Relaxed structures: amorphous Al60Zr20Pb13Ta7 oxide

A learned potential made each cell by melting and quenching, and DFT then relaxed it at 0 K.

A cell of the glass, with its volume free (Al23O63Pb5Ta3Zr8), relaxed in r2SCAN+rVV10:
102
Lattice="10.9231 0 0 0 10.9231 0 0 0 10.9231" pbc="T T T"
O 4.42 5.435 0.009
O 5.474 0.169 0.11
Pb 8.576 5.505 0.333
O 7.918 1.022 0.354
Al 4.417 3.712 0.356
O 0.668 10.622 0.644
O 5.923 3.096 0.911
Pb 2.232 5.888 0.886
Pb 2.13 1.826 1.022
O 5.645 7.938 1
Al 9.611 2.175 1.308
Al 5.248 6.279 1.302
O 3.206 9.24 1.328
O 8.371 3.405 1.351
O 7.597 9.779 1.458
Al 6.586 0.38 1.632
O 3.144 3.834 1.622
O 6.747 5.495 1.695
O 0.033 3.223 1.942
Al 10.834 10.294 2.219
O 10.506 8.638 2.287
Al 6.521 8.665 2.419
O 9.854 0.88 2.503
O 9.981 5.879 2.615
O 3.95 6.192 2.553
O 3.614 0.975 2.722
Al 3.784 10.149 2.72
O 5.564 10.165 2.776
O 6.598 1.617 2.942
Zr 6.962 3.808 2.915
O 1.714 5.109 3.229
Al 9.589 7.52 3.174
O 7.859 7.721 3.151
Al 3.482 4.556 3.287
Ta 10.918 4.42 3.384
O 4.906 3.501 3.493
Al 4.933 1.748 3.608
O 5.536 7.8 3.819
O 0.684 10.688 3.839
Al 10.684 1.289 4.042
O 9.1 3.493 4.051
O 3.238 9.39 4.237
O 6.959 5.168 4.381
O 0.832 2.651 4.472
Al 6.935 6.88 4.461
Zr 3.64 7.269 4.514
O 3.566 5.237 4.959
O 9.725 7.583 4.958
O 1.599 7.555 5.149
O 4.858 1.33 5.302
O 10.719 5.084 5.275
O 9.844 1.408 5.548
Zr 1.485 9.671 5.533
Al 0.157 6.743 5.776
Pb 5.445 9.963 5.786
Ta 9.418 3.56 5.988
O 7.251 7.739 5.971
O 7.97 10.25 6.147
Al 1.304 2.318 6.213
Al 8.877 8.696 6.158
O 4.437 7.343 6.299
O 1.786 0.614 6.422
O 2.793 3.182 6.583
Al 3.702 4.781 6.633
O 10.653 9.258 6.572
Al 8.676 0.811 6.692
Al 4.306 2.194 6.708
O 7.885 2.429 6.724
O 8.529 4.83 6.982
O 0.064 3.268 7.096
O 5.126 3.764 7.056
O 2.718 9.271 7.199
O 0.203 6.685 7.535
O 2.948 5.901 7.775
O 4.15 0.945 7.923
Al 3.523 7.732 7.874
O 8.744 8.102 7.899
Zr 6.97 3.902 8.046
Zr 6.779 7.645 8.004
Al 2.506 0.02 8.15
O 9.52 0.82 8.203
O 5.059 8.669 8.313
Pb 1.036 4.937 8.621
O 6.467 5.845 8.56
Zr 10.575 8.405 8.623
O 1.419 1.359 8.883
O 1.019 9.908 8.947
O 6.193 2.207 9.257
Ta 10.753 0.625 9.56
Al 4.686 1.211 9.664
O 8.025 3.874 9.77
O 3.264 7.909 9.756
O 6.97 9.051 9.757
O 3.352 10.549 9.808
O 9.611 9.857 9.996
O 0.549 7.622 10.233
O 3.667 2.499 10.299
Zr 4.94 9.156 10.363
O 10.335 2.046 10.665
Al 7.216 2.606 10.729
Zr 1.868 9.122 10.72
Al 8.041 10.105 10.702

A cell of the glass, with its volume free (Al23O61Pb5Ta3Zr7), relaxed in r2SCAN+rVV10:
99
Lattice="10.804 0 0 0 10.804 0 0 0 10.804" pbc="T T T"
Al 3.824 5.508 0.079
O 9.336 9.88 0.246
Al 0.788 6.252 0.259
O 0.487 7.91 0.408
Al 0.274 9.572 0.434
O 4.801 9.438 0.566
O 1.899 3.325 0.834
O 4.176 1.316 0.955
O 2.402 6.109 0.967
O 10.639 5.091 1.201
Al 5.622 7.893 1.17
O 6.803 6.453 1.322
Zr 0.432 2.261 1.582
Zr 8.1 10.736 1.632
O 0.777 10.794 1.648
O 7.052 8.911 1.744
Zr 3.588 3.005 1.819
O 4.372 5.041 1.85
Al 4.731 10.694 1.771
O 6.204 3.236 1.9
O 9.066 1.547 2.393
O 9.485 7.106 2.481
O 6.201 0.423 2.643
Al 3.139 6.24 2.639
O 4.481 7.548 2.573
Zr 6.348 5.25 2.699
O 2.044 1.887 2.891
Ta 9.997 5.408 2.919
Al 8.086 8.025 2.852
Al 1.868 0.151 2.991
O 3.48 10.194 2.998
Al 6.11 2.082 3.221
O 10.578 3.4 3.174
O 8.333 4.494 3.281
O 8.911 9.527 3.463
O 2.208 7.586 3.573
O 4.486 2.457 3.755
Al 8.952 2.711 3.766
Al 3.669 8.623 3.848
O 7.174 7.012 3.904
O 2.897 5.007 3.979
O 7.314 2.364 4.395
O 0.842 10.634 4.392
O 0.206 5.826 4.483
O 5.457 5.361 4.59
Al 10.08 9.859 4.761
Al 1.234 7.182 4.997
Pb 1.184 3.44 5.118
O 4.946 8.253 5.087
Al 6.12 6.905 5.303
Al 4.141 2.148 5.447
Pb 6.903 10.202 5.399
O 9.544 2.806 5.483
Al 3.886 5.259 5.489
O 2.817 9.232 5.574
O 0.041 8.424 5.666
O 9.158 0.129 5.808
O 2.635 1.403 5.791
Al 1.889 10.678 5.867
O 5.419 1.115 5.997
Pb 7.603 4.078 6.093
O 2.588 6.584 6.118
O 4.035 3.692 6.398
O 7.474 7.357 6.455
Al 3.759 8.019 6.499
O 4.936 6.406 6.725
Al 9.248 1.612 6.879
O 0.879 10.54 7.286
O 7.646 2.27 7.396
Al 6.169 1.341 7.546
O 1.649 4.492 7.451
Al 0.289 8.846 7.471
O 9.584 5.478 7.614
O 10.462 2.678 7.884
O 6.748 10.536 7.891
Ta 8.355 6.9 8
O 1.531 7.824 8.048
Al 1.955 6.16 8.133
O 4.376 8.58 8.057
Al 0.042 4.376 8.221
O 9.524 8.502 8.252
O 9.443 0.482 8.407
Zr 3.453 3.44 8.506
O 5.024 2.121 8.59
O 7.015 5.645 8.568
Zr 5.403 6.96 8.721
O 2.134 2.008 8.842
O 3.493 5.666 8.946
Ta 0.448 1.095 9.005
O 7.188 8.085 9.198
Zr 8.113 9.997 9.284
O 0.729 5.523 9.446
Pb 3.732 10.337 9.532
O 1.115 10.337 9.87
Pb 6.546 2.87 10.415
O 4.252 3.82 10.427
O 10.537 1.881 10.531
O 4.86 6.921 10.631
O 7.221 0.502 10.674

A cell of the glass, with its volume free (Al24O62Pb5Ta2Zr8), relaxed in r2SCAN+rVV10:
101
Lattice="10.9307 0 0 0 10.9307 0 0 0 10.9307" pbc="T T T"
Pb 10.318 2.218 0.02
O 6.123 6.855 0.033
Al 2.516 3.509 0.139
O 8.52 0.235 0.16
Al 10.071 10.076 0.198
O 0.475 8.559 0.349
Zr 2.422 6.517 0.384
O 8.902 8.516 0.444
O 4.556 0.515 1.105
Zr 6.715 0.426 1.162
O 6.753 4.74 1.398
O 2.217 4.631 1.465
O 2.469 2.17 1.588
O 4.104 6.433 1.635
O 2.177 10.091 1.748
Al 5.824 6.197 1.84
Al 3.108 0.586 2.101
O 10.271 9.952 2.068
O 1.717 7.232 2.239
Al 0.953 8.869 2.252
Ta 8.465 8.498 2.367
O 7.511 10.161 2.507
O 6.495 1.824 2.661
O 6.792 7.575 2.732
Al 2.538 3.567 2.845
O 9.666 7.147 2.931
Al 3.138 6.645 3.115
Pb 7.805 3.655 3.241
O 4.121 3.033 3.594
O 5.39 5.847 3.647
Al 9.899 10.795 3.584
O 3.96 0.299 3.654
O 9.426 1.586 3.69
Al 5.188 1.65 3.847
O 3.899 7.993 3.941
O 1.228 3.13 3.954
O 2.897 5.12 3.993
O 0.866 8.856 4.051
O 9.094 9.302 4.231
Al 5.667 7.529 4.294
O 0.457 0.357 4.513
Al 4.033 9.659 4.519
Al 10.909 2.063 4.55
Al 4.633 4.513 4.572
Zr 10.423 7.396 4.844
O 5.739 9.294 4.855
O 6.249 3.823 4.978
O 5.84 1.263 5.443
O 0.757 5.938 5.368
Al 1.053 9.964 5.549
Zr 1.723 4.294 5.738
O 2.829 9.771 5.809
Pb 7.428 10.353 5.842
O 5.761 6.915 5.97
O 9.024 6.784 6.094
O 0.074 2.777 6.168
O 3.791 4.282 6.171
Al 6.36 2.726 6.301
O 0.27 8.575 6.455
O 7.906 2.769 7.076
Pb 2.61 7.671 7.22
O 0.583 10.883 7.157
Pb 3.841 0.599 7.308
Al 0.632 1.679 7.51
O 2.335 2.277 7.481
Ta 6.154 6.99 7.747
O 5.425 2.642 7.85
O 1.873 4.959 7.754
Al 9.302 6.43 7.757
O 7.321 8.61 7.861
Al 9.18 3.336 8.098
Al 10.908 9.266 8.091
O 7.208 0.478 8.235
O 10.096 4.854 8.167
Zr 3.775 4.057 8.333
O 5.299 5.367 8.371
O 7.728 6.097 8.495
O 10.268 2.086 8.643
O 4.845 8.043 8.641
O 10.114 7.624 8.732
Al 6.895 2.132 8.818
O 1.614 8.969 8.771
Al 0.73 4.863 9.097
Zr 7.757 9.925 9.344
O 9.78 9.992 9.254
O 7.99 3.41 9.516
O 3.513 0.114 9.575
O 3.123 5.128 10.023
O 3.781 2.788 10.077
O 1.065 3.441 10.076
O 0.699 6.184 10.24
O 6.193 1.59 10.36
Al 5.134 8.239 10.415
Al 4.483 1.27 10.457
Zr 7.435 5.236 10.455
Al 10.226 7.285 10.525
Zr 2.113 9.911 10.478
O 6.192 9.642 10.701
O 0.54 0.27 10.77
O 3.423 8.301 10.843
O 9.119 5.926 10.926

A cell of the glass, with its volume free (Al23O63Pb5Ta3Zr8), relaxed in r2SCAN+rVV10:
102
Lattice="10.9346 0 0 0 10.9346 0 0 0 10.9346" pbc="T T T"
O 6.652 6.255 0.421
Al 6.388 1.844 0.464
Al 6.244 9.495 0.496
O 6.878 3.58 0.604
O 1.245 6.476 0.779
O 9.299 2.431 1
O 5.496 0.185 1.119
O 1.203 1.065 1.056
Pb 4.346 6.176 1.14
O 10.173 10.034 1.344
O 5.042 8.462 1.359
Pb 1.596 9.833 1.511
O 9.253 5.096 1.59
O 9.463 7.71 1.594
O 7.589 9.82 1.671
Al 8.032 3.258 2.01
O 6.909 1.825 2.221
Zr 0.021 2.266 2.167
Zr 7.833 6.456 2.169
Zr 0.155 5.78 2.274
O 0.918 4.013 2.471
Al 6.789 0.156 2.65
Ta 9.211 9.338 2.957
O 5.909 6.798 3.121
Al 5.169 8.462 3.147
O 7.387 4.652 3.168
O 9.08 2.738 3.414
O 8.195 7.898 3.701
O 0.17 1.271 3.816
O 5.918 9.965 3.756
O 8.363 0.02 3.863
O 3.699 5.452 3.896
O 1.161 6.732 3.94
O 3.626 8.295 3.953
O 10.619 9.38 4.137
O 9.782 5.486 4.304
O 5.097 3.087 4.431
Zr 5.617 5.051 4.367
Al 8.752 4.054 4.533
Al 2.848 6.823 4.541
Al 9.566 1.386 4.773
Al 0.072 6.264 5.304
Pb 3.178 10.167 5.549
Pb 1.883 3.222 5.575
O 7.278 4.028 5.602
Zr 6.958 10.381 5.677
O 5.102 0.58 5.85
O 9.636 2.952 5.756
O 7.503 1.432 5.881
Ta 5.675 2.347 6.046
Al 10.441 9.451 5.969
O 5.604 5.934 6.102
O 10.309 0.384 6.157
O 1.23 5.359 6.236
Pb 8.196 7.107 6.219
O 10.39 7.61 6.177
O 8.606 9.409 6.221
O 5.546 8.878 6.346
O 3.206 7.065 6.374
Al 4.92 7.302 6.844
O 1.104 9.482 6.833
O 3.957 2.792 6.896
Zr 8.34 3.385 7.292
O 9.32 5.14 7.293
O 0.822 2.728 7.482
Al 2.17 6.118 7.517
Al 10.804 1.247 7.612
O 3.635 9.875 7.85
O 6.328 2.977 7.852
O 6.771 10.58 7.86
Al 5.359 9.534 8.185
O 9.162 1.627 8.319
O 2.693 4.708 8.404
O 5.419 7.689 8.549
O 1.811 7.339 8.745
Zr 1.825 9.493 8.65
O 0.797 0.336 8.822
Al 8.026 0.3 8.856
Zr 4.272 3.357 8.861
Al 1.199 3.666 8.995
Al 9.423 5.528 9.023
O 7.632 6.002 9.037
O 0.257 5.171 9.358
O 9.257 10.103 9.407
O 8.582 3.904 9.531
O 2.53 2.622 9.734
O 5.25 4.84 9.731
Al 6.636 7.197 9.737
O 9.846 7.144 9.831
O 5.337 9.917 9.926
O 0.09 2.528 10.013
Al 0.719 6.821 10.067
Al 1.457 1.29 10.233
Al 9.251 2.365 10.185
Al 6.968 4.694 10.193
O 7.692 1.244 10.299
O 4.975 1.891 10.254
O 0.609 8.812 10.43
O 2.717 10.769 10.403
O 7.494 8.538 10.462
Al 4.383 0.277 10.613
Ta 9.562 8.872 10.745

A cell of the glass, with its volume free (Al23O61Pb5Ta3Zr7), relaxed in r2SCAN+rVV10:
99
Lattice="10.8909 0 0 0 10.8909 0 0 0 10.8909" pbc="T T T"
O 0.232 0.666 0.109
O 5.992 1.33 0.215
O 8.648 4.883 0.157
Pb 4.964 10.204 0.284
O 2.681 10.673 0.291
O 0.039 3.319 0.466
O 3.913 7.544 0.526
Al 9.925 1.838 0.623
O 2.955 4.008 0.816
O 7.802 8.929 0.994
Al 1.494 0.452 1.315
O 6.482 3.965 1.3
Al 1.451 3.499 1.592
Al 4.672 4.308 1.579
O 1.743 7.21 1.78
O 9.04 1.782 2.082
O 1.672 1.894 2.271
Pb 6.386 1.767 2.376
Pb 8.461 4.598 2.361
Ta 3.547 7.239 2.513
O 4.657 5.787 2.556
O 10.115 7.736 2.56
O 0.717 4.601 2.7
Ta 8.125 8.389 2.712
O 1.125 10.428 2.722
O 7.537 6.613 2.844
O 4.612 3.107 2.944
Al 10.863 9.246 3.184
O 9.342 10.088 3.202
Zr 0.574 6.357 3.443
Al 9.299 0.892 3.552
O 3.914 8.678 3.617
O 6.765 9.348 3.612
Al 1.58 1.041 3.959
O 2.474 6.648 4.117
O 10.769 1.307 4.472
O 0.623 8.484 4.637
O 2.583 2.358 4.704
Al 4.455 2.868 4.709
O 8.309 1.459 4.877
O 2.35 10.604 4.948
O 8.676 8.132 4.986
O 5.032 1.063 5.091
O 10.557 5.862 5.183
Zr 2.649 8.466 5.328
Al 7.154 9.059 5.294
O 6.212 3.188 5.42
Pb 7.431 5.767 5.372
Al 6.725 1.366 5.759
Al 3.648 0.353 5.931
Al 9.854 1.941 5.903
O 9.232 3.632 6.007
O 6.289 7.767 6.01
O 3.931 3.835 6.199
Zr 10.239 7.819 6.32
O 7.268 10.49 6.266
Al 2.299 3.046 6.352
O 3.703 6.957 6.536
O 3.887 9.628 6.672
O 0.524 2.592 6.771
O 1.59 4.761 6.795
Ta 10.498 4.685 6.854
O 1.322 7.545 6.913
O 3.101 1.553 7.07
Al 5.297 7.083 7.21
O 9.533 1.047 7.422
O 6.059 5.542 7.417
Al 2.396 6.211 7.423
O 6.587 1.755 7.514
Zr 5.599 3.601 7.47
O 9.552 6.227 7.465
O 9.53 9.159 7.532
Al 8.459 10.52 7.596
Al 3.942 9.345 8.395
O 1.487 0.42 8.698
O 10.357 3.989 8.703
Al 3.15 1.482 8.815
Zr 0.102 1.917 8.813
O 5.017 7.932 8.768
O 4.316 2.942 8.981
O 4.305 0.043 9.086
O 2.806 5.795 9.123
O 7.64 10.527 9.138
O 6.92 3.657 9.234
O 2.512 8.77 9.204
O 1.96 2.82 9.374
Zr 7.146 1.597 9.492
Al 3.269 4.136 9.887
Al 1.48 10.072 9.923
O 9.108 1.94 9.987
Pb 8.625 8.085 9.977
Al 5.037 6.803 10.232
Al 10.211 4.628 10.343
O 0.287 6.029 10.423
O 6.764 6.609 10.367
Al 6.869 4.819 10.564
O 4.855 5.03 10.596
Zr 1.708 7.312 10.584
O 0.441 8.835 10.616

A cell of the glass, with its volume free (Al22O59Pb5Ta2Zr8), relaxed in r2SCAN+rVV10:
96
Lattice="10.8207 0 0 0 10.8207 0 0 0 10.8207" pbc="T T T"
Zr 3.671 1.199 0.012
O 5.357 4.205 0.073
O 7.078 10.009 0.123
Zr 1.806 6.863 0.19
O 5.356 7.999 0.179
Al 1.57 3.285 0.35
O 8.757 5.442 0.37
Ta 7.411 1.153 0.614
O 5.538 1.315 0.887
O 2.3 0.193 1.148
O 3.155 3.096 1.103
Al 6.714 8.509 1.128
O 8.298 7.636 1.235
O 8.146 3.025 1.254
O 0.291 3.107 1.536
O 2.954 5.801 1.611
O 1.705 8.126 1.746
Zr 4.669 4.689 1.979
Al 8.205 5.964 1.979
O 8.05 0.714 2.323
Al 9.558 3.228 2.325
O 6.516 5.635 2.276
O 6.326 8.513 2.832
Zr 1.99 10.134 2.887
O 9.352 4.901 2.951
O 10.796 10.405 3.023
O 3.725 8.993 3.074
Zr 2.821 7.124 3.265
Pb 1.797 3.368 3.438
O 4.381 3.415 3.488
O 5.562 0.17 3.618
O 4.62 6.315 3.645
Al 7.148 0.827 3.775
O 2.614 0.984 3.845
Al 6.264 6.969 3.765
O 9.682 2.317 3.885
Al 5.159 9.335 3.995
Al 9.886 0.583 4.088
O 7.926 6.565 4.213
Zr 4.404 1.654 4.432
O 2.017 5.739 4.415
Pb 9.752 8.327 4.424
O 1.655 8.517 4.533
O 6.611 2.263 4.613
Al 9.09 5.328 4.657
O 8.296 10.768 4.74
O 5.961 8.243 5.251
O 0.534 3.81 5.412
O 10.268 6.301 5.537
O 4.015 9.883 5.537
O 10.754 0.813 5.671
Al 0.988 5.464 5.747
Al 10.113 2.627 5.834
O 8.65 4.052 5.761
Al 7.382 2.903 6.016
Al 2.585 8.932 5.973
O 4.019 1.88 6.328
Al 5.173 9.035 6.646
O 9.296 9.379 6.554
Al 7.968 10.707 6.57
O 6.122 0.025 6.67
O 8.53 1.686 6.67
O 3.649 7.751 6.834
Al 10.756 10.281 6.917
O 1.521 9.672 7.077
O 6.242 3.001 7.306
Al 5.306 1.466 7.427
O 1.665 5.636 7.408
O 10.632 2.851 7.594
Pb 7.851 6.545 7.58
Pb 1.958 1.452 7.711
Al 3.2 6.434 7.924
O 4.391 5.164 8.291
O 5.669 8.832 8.382
O 7.943 10.731 8.404
O 10.69 0.293 8.47
Zr 0.14 4.594 8.685
O 9.692 6.021 8.694
Zr 9.211 1.655 8.794
O 4.653 2.067 9.004
Ta 5.548 3.914 9.073
O 7.233 4.826 9.07
O 8.108 7.948 9.342
Al 7.184 9.417 9.255
O 3.073 7.408 9.469
Al 4.405 8.668 9.733
O 7.312 2.402 9.808
O 9.715 3.416 9.787
O 3.779 10.303 9.771
O 1.83 2.039 9.939
O 1.343 4.871 10.317
Al 9.15 7.013 10.426
Al 8.169 3.954 10.472
O 0.014 7.507 10.557
O 9.227 0.81 10.667
Pb 0.245 10.245 10.726
